Relaxed crystal structures

Sc2BeB3 (P6/mmm), relaxed in r2SCAN:
{"group": "P6/mmm", "cell": {"a": 6.541, "c": 3.54}, "sites": [["Sc", "1a", 0, 0, 0], ["Sc", "3f", 0.5, 0, 0], ["Be", "2d", "1/3", "2/3", 0.5], ["B", "6m", 0.158, 0.316, 0.5]]}

ScAlB4 (Cmmm), relaxed in r2SCAN:
{"group": "Cmmm", "cell": {"a": 7.199, "b": 9.147, "c": 3.405}, "sites": [["Sc", "4i", 0, 0.2998, 0], ["Al", "4g", 0.1813, 0, 0], ["B", "4h", 0.3805, 0, 0.5], ["B", "8q", 0.224, 0.1605, 0.5], ["B", "4j", 0, 0.0947, 0.5]]}

ScMgB4 (Cmmm), relaxed in r2SCAN:
{"group": "Cmmm", "cell": {"a": 7.306, "b": 9.286, "c": 3.515}, "sites": [["Sc", "4i", 0, 0.3004, 0], ["Mg", "4g", 0.1804, 0, 0], ["B", "4h", 0.3834, 0, 0.5], ["B", "8q", 0.2228, 0.1621, 0.5], ["B", "4j", 0, 0.095, 0.5]]}
